Relaxed surfaces of CsRbTa4F2O10 (I-4m2)

Miller indices refer to the conventional cell with roughly a = 7.5 Å, c = 10.3 Å. A slab's termination, or an adsorbate's site, needn't be the most stable one. Unless it was free, the lattice is the bulk crystal's, which may come from another functional.

A (101) slab (4 Cs, 8 F, 40 O, 4 Rb and 16 Ta atoms), relaxed in r2SCAN with the first 28 atoms held:
72
Lattice="7.5248 0 0 0 12.7306 0 0 0 28.5192" pbc="T T F"
O 2.401 2.722 12.063
O 5.124 2.722 12.063
O 1.361 9.087 12.063
O 6.163 9.087 12.063
Ta 3.762 4.089 12.288
Ta 0 10.454 12.288
Ta 1.775 0.921 12.431
Ta 5.75 0.921 12.431
Ta 1.988 7.286 12.431
Ta 5.537 7.286 12.431
O 0 1.49 12.848
O 2.37 5.389 12.767
O 5.155 5.389 12.767
O 3.762 7.855 12.848
O 1.392 11.754 12.767
O 6.133 11.754 12.767
O 2.401 1.113 14.26
O 5.124 1.113 14.26
O 1.361 7.478 14.26
O 6.163 7.478 14.26
F 3.762 3.544 14.354
F 0 9.91 14.354
Rb 0 3.988 14.679
Rb 3.762 10.353 14.679
Ta 3.762 1.739 15.495
Ta 0 8.104 15.495
Cs 3.762 6.059 16.196
Cs 0 12.424 16.196
O 3.767 5.633 7.965
O 7.521 11.999 7.965
F 0.033 1.924 8.818
F 3.73 8.29 8.818
Rb 3.735 2.225 9.104
Rb 0.028 8.59 9.104
Ta 0.002 0.067 9.53
Ta 3.76 6.433 9.53
O 1.644 0.53 10.465
O 5.887 0.537 10.451
Cs 7.511 4.233 10.53
O 3.758 4.665 10.495
O 2.118 6.895 10.465
O 5.4 6.903 10.451
Cs 3.776 10.598 10.53
O 0.004 11.03 10.495
F 3.764 0.316 12.046
F 7.523 6.682 12.046
O 3.971 0.071 16.476
O 2.453 2.502 16.534
O 5.253 2.762 16.486
O 7.316 6.436 16.476
O 1.31 8.867 16.534
O 6.035 9.128 16.486
F 0.033 2.222 18.005
O 1.358 4.678 17.969
F 3.729 8.587 18.005
O 2.405 11.044 17.969
Ta 5.504 2.833 18.332
Ta 0.042 6.014 18.311
Ta 5.783 9.198 18.332
Ta 3.72 12.379 18.311
Ta 1.92 2.887 18.717
Ta 1.842 9.252 18.717
O 5.199 1.019 18.785
O 3.816 3.401 18.832
O 6.344 4.528 18.753
O 6.088 7.384 18.785
O 7.471 9.767 18.832
O 4.943 10.894 18.753
O 2.475 0.936 18.855
O 1.287 7.301 18.855
O 1.337 3.146 20.32
O 2.425 9.511 20.32

A (211) slab (4 Cs, 8 F, 40 O, 4 Rb and 16 Ta atoms), relaxed in r2SCAN with the first 27 atoms held:
72
Lattice="7.3941 0 0 3.3013 12.2951 0 0 0 30.0551" pbc="T T F"
O 5.112 4.776 13.015
O 2.28 4.687 13.058
Ta 3.675 1.262 13.31
O 8.516 10.062 13.429
F 5.73 9.958 13.478
O 5.114 2.222 14.241
O 2.282 2.132 14.284
O 7.394 3.772 14.312
Cs 3.565 7.936 14.449
O 7.13 12.1 14.586
Ta 5.525 4.075 14.743
Ta 1.869 3.919 14.818
Ta 7.284 10.194 14.924
O 7.262 8.235 15.072
Rb 0.132 0.123 15.248
O 3.697 4.306 15.424
F 8.795 5.914 15.42
O 6.009 5.811 15.469
O 8.677 10.409 16.213
O 5.845 10.32 16.256
Ta 7.241 6.895 16.508
O 1.385 3.4 16.626
F 5.993 3.297 16.676
O 8.679 7.855 17.439
O 5.848 7.766 17.482
O 3.565 9.406 17.51
Cs 3.829 1.275 17.647
O 3.325 11.635 7.18
O 3.431 8.824 8.637
Ta 3.375 10.788 8.698
Rb 4 1.432 9.286
O 4.885 11.305 9.737
O 9.318 11.274 9.759
F 2.344 3.887 10.253
O 5.168 4.086 10.339
Ta 3.468 7.978 10.355
O 3.456 6.207 10.712
O 7.103 10.325 11.074
O 9.352 8.649 11.196
O 4.876 8.704 11.243
Ta 3.846 4.36 11.507
Cs 7.491 2.595 11.557
Ta 5.298 10.762 11.574
Ta 8.911 10.519 11.687
O 3.721 2.444 11.833
F 5.209 0.192 12.127
O 3.41 10.845 12.056
O 2.389 0.142 12.224
Rb 7.428 6.582 12.718
O 7.423 5.422 17.814
O 7.391 1.539 18.096
Ta 7.564 3.586 18.067
Ta 9.094 9.635 18.083
Ta 5.386 9.535 18.215
O 7.276 10.057 18.517
F 4.907 11.584 18.694
O 9.731 11.184 19.128
O 5.941 3.617 19.295
O 1.536 3.565 19.386
Rb 3.586 6.459 19.437
Ta 7.413 0.428 19.582
F 9.348 8.64 19.782
O 5.083 8.881 19.852
O 5.925 1.238 20.463
O 1.297 1.113 20.759
Ta 5.59 3.064 21.028
Ta 1.777 3.177 21.236
Cs 7.212 7.331 21.23
O 3.697 2.738 21.399
F 5.282 4.959 21.499
O 1.914 4.864 21.733
O 7.257 3.082 21.92

A (211) slab (6 Cs, 12 F, 60 O, 6 Rb and 24 Ta atoms), relaxed in r2SCAN with the first 27 atoms held:
108
Lattice="7.3941 0 0 3.3013 12.2951 0 0 0 36.4508" pbc="T T F"
O 8.677 10.409 16.213
O 5.845 10.32 16.256
Ta 7.241 6.895 16.508
O 1.385 3.4 16.626
F 5.993 3.297 16.676
O 8.679 7.855 17.439
O 5.848 7.766 17.482
O 3.565 9.406 17.51
Cs 3.829 1.275 17.647
O 7.394 5.439 17.784
Ta 9.09 9.709 17.941
Ta 5.435 9.552 18.016
Ta 7.548 3.532 18.122
O 7.526 1.574 18.27
Rb 3.697 5.757 18.446
O 7.262 9.94 18.622
F 4.966 11.547 18.618
O 9.574 11.444 18.667
O 1.547 3.748 19.411
O 6.109 3.658 19.454
Ta 0.11 0.234 19.706
O 4.951 9.034 19.824
F 9.559 8.93 19.874
O 1.549 1.193 20.637
O 6.111 1.104 20.68
O 3.829 2.744 20.708
Cs 7.394 6.908 20.845
O 3.343 11.549 7.187
O 3.487 8.774 8.683
Ta 3.417 10.739 8.722
Rb 4 1.112 9.373
O 4.937 11.307 9.729
O 9.354 11.228 9.771
F 2.338 3.769 10.214
O 5.189 3.92 10.262
Ta 3.526 7.923 10.393
O 3.521 6.129 10.699
O 7.154 10.301 11.078
O 9.401 8.592 11.219
O 4.938 8.661 11.26
Ta 3.859 4.23 11.397
Cs 7.503 2.406 11.577
Ta 5.351 10.768 11.572
Ta 8.957 10.477 11.724
O 3.761 2.352 11.885
O 3.458 10.806 12.029
F 5.269 0.135 12.188
O 2.452 0.115 12.253
Rb 7.435 6.589 12.58
O 5.061 4.693 12.945
O 2.317 4.546 13.015
O 8.571 9.98 13.446
Ta 3.722 1.268 13.45
F 5.748 9.945 13.452
O 2.286 2.064 14.347
O 5.136 2.178 14.299
O 7.383 3.785 14.298
O 7.172 12 14.521
Ta 5.499 4.136 14.701
Ta 1.882 3.936 14.769
Cs 3.62 7.981 14.802
O 7.27 8.21 15.016
Ta 7.259 10.141 15.011
F 8.782 5.927 15.341
O 3.703 4.316 15.419
O 6.007 5.854 15.377
Rb 7.487 0.371 15.772
O 3.59 11.077 20.937
Ta 5.682 2.897 21.212
Ta 1.947 3.05 21.166
O 3.715 7.22 21.431
Ta 3.731 9.199 21.496
O 7.51 3.262 21.789
O 2.457 4.773 21.836
F 5.21 4.838 21.809
Rb 7.456 11.018 21.814
O 9.685 9.341 22.65
O 5.111 9.411 22.757
Ta 3.629 5.951 22.882
F 2.428 2.254 23.035
O 5.187 2.297 23.022
O 2.258 6.771 23.818
O 5.114 6.795 23.766
O 7.371 8.43 23.943
O 3.811 4.392 24.18
Cs 3.578 12.269 24.166
Ta 3.97 2.569 24.422
O 3.781 0.485 24.554
Ta 5.519 8.551 24.559
Ta 9.181 8.482 24.684
O 3.678 8.957 24.988
F 8.71 10.494 25.176
O 6.127 10.097 25.618
O 2.316 2.57 25.667
O 5.311 2.567 25.786
Rb 7.377 5.267 25.77
Ta 7.087 11.684 26.036
F 5.763 7.47 26.191
O 8.867 7.73 26.26
O 2.293 0.187 26.897
O 5.072 0.081 27.192
Ta 1.963 2.042 27.395
Ta 5.547 2.162 27.621
Cs 3.635 6.194 27.733
O 7.466 1.71 27.756
F 1.64 3.933 27.882
O 5.708 3.833 28.172
O 3.63 2.078 28.289

A (213) slab (5 Cs, 10 F, 50 O, 5 Rb and 20 Ta atoms), relaxed in r2SCAN with the first 33 atoms held:
90
Lattice="7.3941 0 0 -3.5651 16.3846 0 0 0 28.2668" pbc="T T F"
O 4.093 5.808 12.326
O -1.755 15.962 12.264
O 2.808 15.984 12.36
Rb 0.396 5.091 12.492
O 1.813 10.583 12.624
O -1.019 10.606 12.721
Ta 0.374 11.91 12.792
F 1.928 13.373 12.878
O -0.858 13.399 12.989
Cs 4.093 2.499 13.092
O 0.396 1.826 13.248
O 5.478 7.985 13.195
F 2.692 8.011 13.306
Ta -1.342 15.05 13.89
O 0.528 15.576 13.858
Ta 4.246 6.734 14.026
O 4.225 14.374 14.136
Ta 2.397 15.089 14.059
O 5.639 5.594 14.663
O 0.528 11.824 14.726
O 2.808 5.616 14.76
Rb 4.225 11.108 14.892
O 1.813 0.216 15.024
O 6.375 0.238 15.12
Ta 0.374 1.543 15.191
F 1.928 3.005 15.277
O 6.536 3.031 15.389
Cs 0.528 8.516 15.492
O 4.225 7.843 15.648
O 1.913 14.002 15.594
F -0.873 14.028 15.706
Ta 6.052 4.682 16.29
O 0.528 5.208 16.257
O 5.816 4.115 7.362
O 0.699 11.421 7.753
Cs 0.353 6.87 8.314
O 2.98 5.105 8.863
O 0.549 3.437 8.951
Ta 5.91 3.434 8.951
O 4.107 2.563 9.05
F -1.342 12.558 9.196
Ta 0.092 11.207 9.373
Ta 2.354 3.247 9.58
O -1.082 9.763 9.829
O 1.651 10.031 9.925
Rb -0.358 15.24 9.948
O -3.211 15.971 9.966
O 5.531 4.893 10.056
Ta 3.766 5.847 10.435
O 2.63 7.348 10.515
F 5.297 7.367 10.459
Cs 3.609 13.017 10.487
F 6.404 2 10.648
O 1.873 1.795 10.662
O 0.617 12.326 10.902
O 2.636 4.302 11.118
Ta 0.379 0.614 11.428
Ta 2.153 9.087 11.416
O 4.055 9.555 11.468
Ta -1.499 9.047 11.624
O 0.354 8.351 11.727
Ta 0.649 12.779 16.311
O 4.226 4.062 16.508
Ta 2.43 4.781 16.496
F -1.907 9.569 16.764
O 2.009 11.523 16.985
O 0.337 1.355 17.194
O -0.84 11.749 17.165
O 5.721 6.4 17.414
Ta 4.373 7.683 17.493
O 2.982 6.327 17.553
Cs -2.823 14.852 17.707
O 2.01 3.778 18.127
F 6.427 3.941 18.102
O 2.83 8.897 18.092
O 0.646 13.709 18.26
Rb 4.998 1.651 18.414
Ta -1.393 10.498 18.541
Ta 2.341 10.607 18.567
Ta 1.225 2.087 18.704
O 0.471 10.013 18.827
O 4.169 11.158 18.78
O 5.373 8.706 18.946
O 2.475 0.84 19.071
Rb 0.401 5.948 19.343
Ta 0.483 13.021 19.95
O -0.987 11.934 19.966
O 0.066 2.176 20.054
O 1.909 11.874 20.108
F 0.464 14.311 21.299

A (112) slab (3 Cs, 6 F, 30 O, 3 Rb and 12 Ta atoms), relaxed in r2SCAN with the first 20 atoms held:
54
Lattice="7.3941 0 0 0 10.6417 0 0 0 28.485" pbc="T T F"
Ta 3.982 3.915 12.413
Ta 0.11 9.236 12.377
F 1.664 0 12.791
O 5.375 2.66 12.776
O 6.272 0 12.906
O 2.544 2.66 12.875
O 3.961 0.692 14.242
Ta 5.788 1.406 14.156
O 0.264 1.925 14.242
O 3.961 4.629 14.242
Cs 0.264 5.321 14.242
Rb 3.961 7.981 14.242
O 0.264 8.716 14.242
Ta 2.133 1.406 14.329
O 1.649 0 15.579
O 5.378 2.66 15.61
F 6.257 0 15.694
O 2.546 2.66 15.709
Ta 3.939 3.915 16.072
Ta 0.417 9.236 16.108
F 6.686 9.144 7.455
O 1.742 9.934 8.242
Ta 0.546 8.794 8.857
O 6.42 7.24 9.202
O 1.746 7.315 9.234
Cs 4.309 9.653 9.196
O 7.38 9.715 10.428
O 4.069 6.994 10.688
Ta 5.947 6.531 10.812
O 2.845 4.536 10.929
Ta 2.188 6.469 10.913
Rb 0.409 2.877 10.999
O 0.385 5.769 11.099
O 5.399 4.768 11.407
O 1.62 8.089 11.867
O 6.208 7.833 12.173
F 2.691 6.033 12.847
F 5.23 6.033 15.638
O 1.714 7.833 16.312
O 6.302 8.089 16.618
O 2.522 4.768 17.078
O 0.143 5.769 17.386
Rb 0.119 2.877 17.486
O 5.076 4.536 17.556
Ta 5.734 6.469 17.572
Ta 1.975 6.531 17.673
O 3.853 6.994 17.797
O 0.542 9.715 18.057
O 1.502 7.24 19.283
O 6.175 7.315 19.251
Cs 3.613 9.653 19.289
Ta 7.375 8.794 19.628
O 6.18 9.934 20.243
F 1.235 9.144 21.03

A (112) slab (5 Cs, 10 F, 50 O, 5 Rb and 20 Ta atoms), relaxed in r2SCAN with the first 20 atoms held:
90
Lattice="7.3941 0 0 0 10.6417 0 0 0 35.8744" pbc="T T F"
Ta 3.939 3.915 16.072
Ta 0.417 9.236 16.108
F 5.493 5.321 16.486
O 1.81 7.981 16.471
O 2.707 5.321 16.6
O 6.373 7.981 16.57
Cs 4.093 0 17.937
Rb 0.396 2.66 17.937
O 4.093 3.396 17.937
O 0.396 6.012 17.937
Ta 2.223 6.726 17.85
O 4.093 7.246 17.937
O 0.396 9.95 17.937
Ta 5.962 6.726 18.024
O 5.478 5.321 19.274
O 1.813 7.981 19.304
F 2.692 5.321 19.389
O 6.375 7.981 19.403
Ta 4.246 3.915 19.802
Ta 0.374 9.236 19.767
F 6.348 9.22 7.636
O 1.608 9.708 8.037
Ta 0.382 8.719 8.819
O 6.312 7.146 9.237
O 1.61 7.241 9.265
Cs 4.076 9.768 9.416
O 0.05 9.645 10.421
O 3.98 7.052 10.837
O 2.695 4.617 10.899
Ta 2.088 6.492 10.927
Ta 5.852 6.518 10.885
Rb 0.234 2.935 11.102
O 0.282 5.831 11.279
O 5.273 4.749 11.381
O 1.658 8.087 11.963
O 6.162 7.856 12.233
Ta 0.108 9.205 12.408
Ta 3.786 4.087 12.465
F 1.587 0.067 12.743
O 5.121 2.591 12.708
O 6.265 10.616 12.844
O 2.498 2.73 12.853
F 2.664 5.872 12.942
Ta 5.645 1.409 14.05
O 0.181 1.963 14.128
Rb 3.782 8.351 14.055
O 3.854 0.68 14.217
O 0.357 8.726 14.242
Ta 2.022 1.439 14.307
O 4.211 4.62 14.257
Cs 0.198 5.384 14.463
O 1.589 0.074 15.592
O 5.317 2.577 15.6
O 2.497 2.734 15.646
F 6.232 10.58 15.61
O 5.688 2.734 20.228
O 6.597 0.074 20.282
O 2.869 2.577 20.274
F 1.953 10.58 20.264
Cs 0.593 5.384 21.411
Ta 6.164 1.439 21.568
O 3.974 4.62 21.618
O 0.434 8.726 21.632
O 4.331 0.68 21.657
O 0.611 1.963 21.746
Ta 2.54 1.409 21.824
Rb 4.404 8.351 21.819
F 5.521 5.872 22.932
O 5.687 2.73 23.021
O 1.92 10.616 23.03
F 6.598 0.067 23.132
O 3.065 2.591 23.166
Ta 4.4 4.087 23.409
Ta 0.684 9.205 23.467
O 2.024 7.856 23.641
O 6.528 8.087 23.912
O 2.913 4.749 24.494
O 0.509 5.831 24.595
Rb 0.557 2.935 24.773
Ta 6.097 6.492 24.947
O 5.491 4.617 24.976
Ta 2.333 6.518 24.989
O 4.206 7.052 25.037
O 0.741 9.645 25.453
Cs 4.11 9.768 26.458
O 1.873 7.146 26.637
O 6.575 7.241 26.609
Ta 0.41 8.719 27.055
O 6.578 9.708 27.837
F 1.838 9.22 28.238

A (100) slab (3 Cs, 6 F, 30 O, 3 Rb and 12 Ta atoms), relaxed in r2SCAN with the first 23 atoms held:
54
Lattice="7.5248 0 0 0 10.2686 0 0 0 27.698" pbc="T T F"
O 1.392 2.567 11.983
O 6.133 2.567 11.983
O 2.401 5.134 11.952
O 5.124 5.134 11.952
Ta 0 1.236 12.366
Ta 3.762 6.37 12.579
O 1.361 0 12.992
O 6.163 0 12.992
O 2.37 7.701 12.961
O 5.155 7.701 12.961
F 0 2.017 14.353
Rb 3.762 2.567 14.353
Cs 0 5.134 14.353
O 3.762 5.664 14.353
F 0 8.252 14.353
Ta 1.988 9.033 14.353
Ta 5.537 9.033 14.353
O 3.762 9.739 14.353
O 1.361 0 15.715
O 6.163 0 15.715
O 2.37 7.701 15.746
O 5.155 7.701 15.746
Ta 3.762 6.37 16.128
O 3.762 7.092 7.41
O 0 0.379 7.593
Ta 3.762 6.196 8.884
Ta 0 1.453 8.956
O 2.253 5.148 9.144
O 5.271 5.148 9.144
O 1.555 2.513 9.215
O 5.97 2.513 9.214
F 3.762 7.38 10.468
O 0 0.429 10.563
F 3.762 3.205 10.625
Ta 1.766 3.883 10.628
Ta 5.759 3.883 10.628
O 0 4.567 10.643
Cs 3.763 0.199 10.989
Rb 0 7.741 11.312
O 2.421 4.972 16.489
O 5.103 4.972 16.489
Ta 0 0.573 17.039
O 0 4.194 17.252
O 1.377 1.835 17.685
O 6.148 1.835 17.685
F 3.762 2.983 17.694
Ta 1.776 3.722 17.806
Ta 5.748 3.722 17.806
F 3.761 6.951 17.991
Cs 3.764 10.001 18.008
O 0 9.524 18.21
Rb 0.002 6.712 19.159
O 1.802 4.413 19.41
O 5.723 4.413 19.41
